Relaxed structures from a DFT study of interstitial H at the C core of the Lomer edge dislocation in SiC (F-43m)

They can include metastable forms and reference structures, such as a clean host or a free molecule. Learned potentials proposed many of the starting structures, and made any amorphous part.

The defect in the perfect supercell (C288HSi288), relaxed in r2SCAN:
577
Lattice="16.0065 -15.0911 0 16.0065 15.0911 0 0 0 12.3218" pbc="T T T"
C 16.005 -13.207 0
Si 17.785 -12.576 -0.001
C 12.45 -10.689 0
C 17.786 -10.69 -0.001
Si 14.229 -10.06 -0.001
C 8.893 -8.173 0
C 14.229 -8.174 -0.001
Si 10.672 -7.545 -0.001
C 10.671 -5.659 -0.001
C 21.346 -5.657 -0.001
Si 7.114 -5.03 0
Si 12.45 -5.031 -0.001
C 28.436 -3.162 0.004
C 7.113 -3.144 -0.001
C 23.12 -3.138 -0.001
Si 3.557 -2.515 0
Si 8.892 -2.517 -0.001
C 3.556 -0.629 0
C 19.563 -0.628 -0.001
C 24.898 -0.622 -0.001
C 30.229 -0.635 0.001
Si -0.001 -0.002 0
Si 5.335 -0.001 -0.001
Si 21.34 0.004 -0.001
Si 26.677 0.006 0
C 21.342 1.889 0
C 26.678 1.889 0.001
Si 17.786 2.515 -0.001
Si 23.119 2.519 0
Si 28.457 2.518 0
C 17.786 4.401 -0.001
C 23.12 4.404 0
Si 19.565 5.031 0
Si 24.899 5.033 0
C 19.564 6.917 0
Si 16.013 7.543 0
Si 21.343 7.546 0
C 16.002 9.43 0.002
C 21.341 9.432 0
Si 12.475 10.056 0.02
Si 17.786 10.061 0.001
C 17.782 11.947 0.001
Si 14.227 12.572 0.002
H 9.685 8.903 0.244
Si 15.118 -12.574 1.54
C 15.119 -10.689 1.54
C 20.455 -10.688 1.538
Si 11.561 -10.059 1.54
Si 16.897 -10.06 1.539
C 11.561 -8.174 1.54
C 16.898 -8.174 1.539
C 22.237 -8.171 1.536
Si 8.004 -7.544 1.54
Si 13.339 -7.545 1.539
Si 18.675 -7.545 1.538
C 8.003 -5.659 1.54
C 13.339 -5.659 1.539
C 18.676 -5.658 1.538
C 24.021 -5.648 1.543
Si 9.782 -5.031 1.54
Si 15.117 -5.031 1.539
Si 20.451 -5.027 1.539
C 4.445 -3.144 1.54
C 9.781 -3.144 1.539
C 15.117 -3.145 1.539
C 20.453 -3.142 1.539
C 25.785 -3.106 1.548
Si 6.224 -2.516 1.54
Si 11.56 -2.517 1.539
Si 16.895 -2.515 1.539
Si 22.226 -2.508 1.541
Si 27.572 -2.499 1.55
C 0.888 -0.629 1.54
C 6.224 -0.629 1.539
C 11.56 -0.63 1.539
C 16.896 -0.629 1.539
C 22.231 -0.625 1.54
C 27.568 -0.623 1.542
Si 2.668 0 1.54
Si 8.003 -0.003 1.539
Si 13.339 -0.004 1.539
Si 18.673 0.001 1.539
Si 24.006 0.008 1.541
Si 29.347 0.005 1.542
C 2.668 1.887 1.54
C 8.003 1.885 1.538
C 13.34 1.884 1.538
C 18.674 1.887 1.539
C 24.009 1.891 1.54
C 29.346 1.888 1.54
Si 4.447 2.515 1.539
Si 9.782 2.507 1.539
Si 15.119 2.512 1.539
Si 20.452 2.517 1.54
Si 25.788 2.519 1.541
C 9.784 4.398 1.539
C 15.119 4.4 1.539
C 20.453 4.403 1.54
C 25.789 4.404 1.54
Si 6.225 5.029 1.539
Si 11.566 5.008 1.542
Si 16.899 5.029 1.54
Si 22.232 5.033 1.54
C 11.572 6.908 1.542
C 16.897 6.916 1.54
C 22.231 6.918 1.54
Si 13.354 7.535 1.543
Si 18.677 7.546 1.54
C 13.33 9.424 1.548
C 18.673 9.432 1.541
Si 15.122 10.061 1.543
Si 20.453 10.061 1.54
C 15.113 11.945 1.542
Si 16.896 12.577 1.541
Si 25.764 -4.942 1.642
Si 8.003 7.539 1.55
C 16.007 -13.204 3.08
Si 17.786 -12.575 3.08
C 12.45 -10.688 3.08
C 17.787 -10.689 3.079
Si 14.229 -10.06 3.08
Si 19.564 -10.06 3.079
C 8.893 -8.173 3.08
C 14.229 -8.174 3.079
C 19.566 -8.173 3.078
Si 10.672 -7.545 3.08
Si 16.007 -7.545 3.079
Si 21.342 -7.545 3.08
C 10.671 -5.659 3.08
C 16.007 -5.659 3.079
C 21.342 -5.657 3.079
Si 7.114 -5.03 3.08
Si 12.45 -5.031 3.079
Si 17.784 -5.03 3.079
Si 23.111 -5.023 3.09
C 7.113 -3.144 3.08
C 12.45 -3.145 3.079
C 17.785 -3.144 3.079
C 23.119 -3.139 3.082
C 28.456 -3.141 3.084
Si 3.557 -2.515 3.08
Si 8.892 -2.516 3.079
Si 14.228 -2.517 3.079
Si 19.561 -2.513 3.08
Si 24.887 -2.491 3.097
C 3.556 -0.628 3.08
C 8.892 -0.629 3.079
C 14.229 -0.63 3.079
C 19.563 -0.628 3.079
C 24.896 -0.616 3.084
C 30.235 -0.627 3.082
Si 0.001 0.002 3.081
Si 5.335 -0.001 3.08
Si 10.671 -0.004 3.079
Si 16.007 -0.001 3.079
Si 21.34 0.004 3.081
Si 26.678 0.008 3.084
C 5.336 1.887 3.079
C 10.672 1.884 3.079
C 16.007 1.886 3.079
C 21.342 1.889 3.08
C 26.678 1.89 3.081
Si 7.114 2.513 3.079
Si 12.452 2.508 3.079
Si 17.786 2.515 3.08
Si 23.119 2.52 3.081
Si 28.457 2.518 3.081
C 7.116 4.402 3.078
C 12.453 4.397 3.08
C 17.786 4.402 3.08
C 23.12 4.404 3.081
Si 8.893 5.024 3.081
Si 14.233 5.025 3.08
Si 19.565 5.031 3.08
Si 24.899 5.033 3.081
C 8.896 6.916 3.081
C 14.232 6.914 3.082
C 19.564 6.918 3.081
Si 10.669 7.543 3.081
Si 16.012 7.544 3.082
Si 21.343 7.547 3.081
C 10.677 9.438 3.088
C 16.004 9.431 3.082
C 21.341 9.433 3.081
Si 12.458 10.068 3.093
Si 17.787 10.062 3.081
C 17.783 11.947 3.081
Si 14.231 12.58 3.084
Si 15.118 -12.574 4.621
C 15.118 -10.689 4.62
C 20.454 -10.689 4.619
Si 11.561 -10.059 4.621
Si 16.897 -10.06 4.62
C 11.561 -8.174 4.62
C 16.897 -8.174 4.619
C 22.233 -8.173 4.618
Si 8.004 -7.544 4.621
Si 13.339 -7.545 4.62
Si 18.674 -7.545 4.619
C 8.003 -5.658 4.62
C 13.339 -5.66 4.619
C 18.674 -5.659 4.619
C 24.01 -5.657 4.621
Si 9.782 -5.031 4.62
Si 15.117 -5.031 4.619
Si 20.449 -5.028 4.621
Si 25.783 -5.023 4.635
C 4.445 -3.143 4.621
C 9.781 -3.144 4.62
C 15.117 -3.145 4.619
C 20.451 -3.142 4.62
C 25.787 -3.138 4.623
Si 6.225 -2.515 4.62
Si 11.56 -2.517 4.619
Si 16.895 -2.515 4.619
Si 22.225 -2.509 4.623
Si 27.567 -2.508 4.626
C 0.889 -0.628 4.621
C 6.224 -0.629 4.62
C 11.561 -0.63 4.619
C 16.896 -0.629 4.619
C 22.23 -0.625 4.621
C 27.566 -0.626 4.622
Si 2.668 0.001 4.621
Si 8.003 -0.001 4.619
Si 13.339 -0.003 4.619
Si 18.673 0.001 4.62
Si 24.005 0.01 4.625
Si 29.346 0.004 4.622
C 2.668 1.887 4.62
C 8.004 1.886 4.619
C 13.34 1.884 4.619
C 18.674 1.887 4.62
C 24.009 1.892 4.622
C 29.346 1.888 4.621
Si 4.447 2.515 4.62
Si 9.782 2.512 4.619
Si 15.119 2.513 4.619
Si 20.452 2.518 4.62
Si 25.788 2.52 4.622
C 9.784 4.401 4.619
C 15.119 4.4 4.62
C 20.453 4.403 4.621
C 25.789 4.404 4.621
Si 6.224 5.029 4.619
Si 11.561 5.027 4.619
Si 16.898 5.029 4.62
Si 22.231 5.033 4.621
C 11.562 6.919 4.614
C 16.897 6.917 4.621
C 22.231 6.918 4.621
Si 8.001 7.546 4.623
Si 13.342 7.545 4.621
Si 18.676 7.546 4.621
C 13.341 9.432 4.624
C 18.673 9.432 4.621
Si 15.121 10.063 4.624
Si 20.453 10.062 4.621
C 15.117 11.948 4.622
Si 16.898 12.578 4.622
C 16.007 -13.204 6.161
Si 17.786 -12.575 6.16
C 12.45 -10.689 6.161
C 17.786 -10.689 6.16
Si 14.229 -10.06 6.16
Si 19.564 -10.061 6.159
C 8.893 -8.173 6.161
C 14.229 -8.174 6.16
C 19.565 -8.174 6.159
Si 10.672 -7.545 6.16
Si 16.007 -7.545 6.16
Si 21.34 -7.545 6.159
C 10.671 -5.659 6.16
C 16.007 -5.659 6.159
C 21.341 -5.658 6.159
Si 7.114 -5.03 6.161
Si 12.45 -5.031 6.16
Si 17.784 -5.03 6.159
Si 23.115 -5.027 6.161
C 7.113 -3.144 6.16
C 12.45 -3.145 6.159
C 17.784 -3.144 6.159
C 23.119 -3.141 6.16
C 28.456 -3.143 6.162
Si 3.558 -2.514 6.161
Si 8.892 -2.516 6.16
Si 14.228 -2.517 6.159
Si 19.56 -2.513 6.16
Si 24.894 -2.507 6.163
C 3.557 -0.628 6.161
C 8.892 -0.629 6.159
C 14.229 -0.631 6.159
C 19.563 -0.628 6.16
C 24.897 -0.624 6.162
C 30.234 -0.628 6.162
Si 0.001 0.002 6.161
Si 5.336 0 6.16
Si 10.671 -0.003 6.159
Si 16.007 -0.002 6.159
Si 21.339 0.004 6.161
Si 26.676 0.005 6.162
C 5.336 1.887 6.16
C 10.672 1.885 6.159
C 16.008 1.885 6.159
C 21.341 1.889 6.161
C 26.677 1.889 6.162
Si 7.114 2.513 6.159
Si 12.451 2.512 6.158
Si 17.786 2.515 6.16
Si 23.119 2.52 6.162
Si 28.457 2.518 6.161
C 7.115 4.402 6.159
C 12.451 4.401 6.157
C 17.786 4.402 6.16
C 23.12 4.405 6.161
Si 8.893 5.028 6.159
Si 14.231 5.028 6.159
Si 19.565 5.031 6.161
Si 24.899 5.033 6.161
C 8.894 6.917 6.158
C 14.229 6.916 6.159
C 19.564 6.918 6.161
Si 10.671 7.544 6.156
Si 16.01 7.545 6.161
Si 21.343 7.547 6.161
C 10.673 9.432 6.159
C 16.007 9.432 6.163
C 21.341 9.433 6.161
Si 12.452 10.064 6.163
Si 17.787 10.062 6.162
C 17.784 11.948 6.162
Si 14.229 12.579 6.162
Si 15.118 -12.575 7.701
C 15.118 -10.689 7.701
C 20.454 -10.689 7.699
Si 11.561 -10.059 7.701
Si 16.896 -10.06 7.7
C 11.561 -8.174 7.701
C 16.897 -8.174 7.7
C 22.232 -8.174 7.699
Si 8.004 -7.544 7.701
Si 13.339 -7.546 7.7
Si 18.674 -7.545 7.699
C 8.003 -5.659 7.701
C 13.339 -5.66 7.7
C 18.674 -5.659 7.699
C 24.009 -5.658 7.699
Si 9.782 -5.031 7.7
Si 15.117 -5.031 7.7
Si 20.449 -5.028 7.699
Si 25.783 -5.025 7.689
C 4.445 -3.144 7.702
C 9.781 -3.144 7.7
C 15.117 -3.145 7.699
C 20.451 -3.143 7.7
C 25.787 -3.141 7.699
Si 6.224 -2.515 7.701
Si 11.56 -2.517 7.699
Si 16.895 -2.515 7.7
Si 22.226 -2.51 7.699
Si 27.566 -2.51 7.7
C 0.889 -0.629 7.701
C 6.224 -0.629 7.7
C 11.561 -0.63 7.699
C 16.896 -0.629 7.7
C 22.23 -0.626 7.701
C 27.566 -0.627 7.702
Si 2.668 0 7.701
Si 8.003 -0.002 7.7
Si 13.339 -0.004 7.698
Si 18.673 0.001 7.7
Si 24.006 0.008 7.7
Si 29.346 0.003 7.702
C 2.668 1.887 7.7
C 8.004 1.886 7.699
C 13.341 1.883 7.697
C 18.674 1.887 7.7
C 24.009 1.891 7.701
C 29.346 1.887 7.702
Si 4.446 2.515 7.7
Si 9.782 2.511 7.698
Si 15.119 2.512 7.699
Si 20.452 2.517 7.701
Si 25.788 2.519 7.702
C 9.783 4.4 7.698
C 15.119 4.4 7.698
C 20.453 4.403 7.701
C 25.789 4.403 7.702
Si 6.224 5.029 7.698
Si 11.561 5.025 7.695
Si 16.898 5.029 7.7
Si 22.231 5.033 7.701
C 11.563 6.915 7.695
C 16.897 6.917 7.7
C 22.231 6.918 7.701
Si 8.001 7.545 7.695
Si 13.342 7.545 7.698
Si 18.676 7.546 7.701
C 13.339 9.431 7.703
C 18.672 9.432 7.703
Si 15.119 10.062 7.702
Si 20.452 10.062 7.702
C 15.116 11.947 7.702
Si 16.896 12.577 7.702
C 16.007 -13.205 9.241
Si 17.785 -12.576 9.241
C 12.45 -10.689 9.242
C 17.786 -10.689 9.24
Si 14.229 -10.06 9.241
Si 19.564 -10.061 9.239
C 8.893 -8.173 9.241
C 14.229 -8.174 9.241
C 19.566 -8.174 9.24
Si 10.672 -7.545 9.241
Si 16.007 -7.546 9.24
Si 21.341 -7.545 9.238
C 10.671 -5.659 9.241
C 16.007 -5.659 9.24
C 21.341 -5.658 9.239
Si 7.114 -5.03 9.241
Si 12.45 -5.031 9.24
Si 17.784 -5.03 9.24
Si 23.112 -5.026 9.233
C 7.113 -3.144 9.241
C 12.45 -3.145 9.24
C 17.785 -3.144 9.24
C 23.118 -3.141 9.24
C 28.454 -3.144 9.242
Si 3.557 -2.515 9.242
Si 8.892 -2.517 9.24
Si 14.228 -2.517 9.24
Si 19.561 -2.513 9.24
Si 24.891 -2.501 9.231
C 3.556 -0.629 9.241
C 8.892 -0.63 9.24
C 14.228 -0.63 9.239
C 19.563 -0.628 9.24
C 24.897 -0.622 9.24
C 30.234 -0.629 9.242
Si 0.001 0.001 9.241
Si 5.335 -0.001 9.24
Si 10.671 -0.004 9.239
Si 16.007 -0.002 9.24
Si 21.34 0.004 9.24
Si 26.677 0.004 9.241
C 5.335 1.886 9.24
C 10.672 1.884 9.238
C 16.007 1.885 9.239
C 21.342 1.889 9.241
C 26.678 1.888 9.242
Si 7.114 2.513 9.239
Si 12.452 2.505 9.236
Si 17.786 2.515 9.24
Si 23.119 2.519 9.241
Si 28.457 2.517 9.242
C 7.115 4.401 9.239
C 12.454 4.393 9.232
C 17.786 4.401 9.24
C 23.12 4.404 9.242
Si 8.892 5.024 9.236
Si 14.233 5.025 9.238
Si 19.565 5.031 9.241
Si 24.899 5.032 9.242
C 8.895 6.915 9.236
C 14.232 6.914 9.237
C 19.564 6.917 9.242
Si 10.668 7.542 9.225
Si 16.011 7.544 9.24
Si 21.343 7.547 9.242
C 10.672 9.432 9.227
C 15.999 9.431 9.245
C 21.341 9.433 9.242
Si 12.45 10.065 9.236
Si 17.784 10.061 9.244
C 17.782 11.947 9.243
Si 14.229 12.578 9.241
Si 25.766 -4.99 10.71
Si 15.118 -12.575 10.781
C 15.118 -10.69 10.781
C 20.454 -10.689 10.78
Si 11.561 -10.059 10.781
Si 16.896 -10.06 10.78
C 11.561 -8.174 10.781
C 16.898 -8.174 10.78
C 22.237 -8.173 10.78
Si 8.004 -7.545 10.781
Si 13.339 -7.545 10.781
Si 18.675 -7.545 10.78
C 8.003 -5.659 10.781
C 13.339 -5.66 10.78
C 18.676 -5.659 10.78
C 24.012 -5.656 10.778
Si 9.782 -5.031 10.781
Si 15.117 -5.031 10.78
Si 20.451 -5.028 10.78
C 4.445 -3.144 10.782
C 9.781 -3.144 10.78
C 15.117 -3.145 10.78
C 20.452 -3.142 10.78
C 25.784 -3.128 10.774
Si 6.224 -2.516 10.781
Si 11.56 -2.517 10.78
Si 16.895 -2.515 10.78
Si 22.226 -2.509 10.778
Si 27.565 -2.509 10.776
C 0.887 -0.63 10.782
C 6.224 -0.629 10.781
C 11.56 -0.631 10.78
C 16.896 -0.629 10.78
C 22.23 -0.626 10.781
C 27.566 -0.629 10.783
Si 2.667 0 10.781
Si 8.003 -0.003 10.78
Si 13.339 -0.004 10.779
Si 18.673 0.001 10.78
Si 24.006 0.008 10.78
Si 29.345 0.002 10.781
C 2.668 1.886 10.781
C 8.003 1.885 10.78
C 13.34 1.883 10.778
C 18.674 1.887 10.781
C 24.009 1.89 10.782
C 29.345 1.886 10.782
Si 4.446 2.514 10.78
Si 9.781 2.506 10.778
Si 15.119 2.511 10.779
Si 20.452 2.517 10.781
Si 25.788 2.519 10.782
C 9.784 4.397 10.777
C 15.119 4.399 10.779
C 20.453 4.403 10.781
C 25.789 4.403 10.782
Si 6.224 5.028 10.778
Si 11.568 5.001 10.768
Si 16.898 5.029 10.78
Si 22.231 5.033 10.782
C 11.579 6.897 10.753
C 16.897 6.916 10.781
C 22.231 6.918 10.782
Si 8.004 7.542 10.768
Si 13.355 7.535 10.775
Si 18.677 7.545 10.782
C 13.317 9.424 10.791
C 18.672 9.432 10.783
Si 15.115 10.061 10.786
Si 20.453 10.061 10.782
C 15.111 11.944 10.784
Si 16.895 12.576 10.783
Si 19.564 -10.061 12.32
C 19.567 -8.173 12.32
Si 16.007 -7.545 12.321
Si 21.343 -7.544 12.319
C 16.008 -5.659 12.32
Si 17.784 -5.03 12.32
Si 23.115 -5.018 12.319
C 12.45 -3.145 12.32
C 17.785 -3.144 12.32
Si 14.228 -2.517 12.32
Si 19.561 -2.513 12.321
Si 24.89 -2.499 12.317
C 8.892 -0.63 12.32
C 14.228 -0.63 12.32
Si 10.671 -0.005 12.32
Si 16.007 -0.002 12.32
C 5.335 1.887 12.32
C 10.672 1.884 12.32
C 16.007 1.885 12.32
Si 7.114 2.511 12.32
Si 12.452 2.505 12.319
C 7.115 4.401 12.319
C 12.452 4.396 12.318
Si 8.892 5.013 12.319
Si 14.234 5.023 12.32
C 8.909 6.914 12.317
C 14.231 6.913 12.321
Si 10.725 7.411 12.297
C 10.621 9.436 12.299
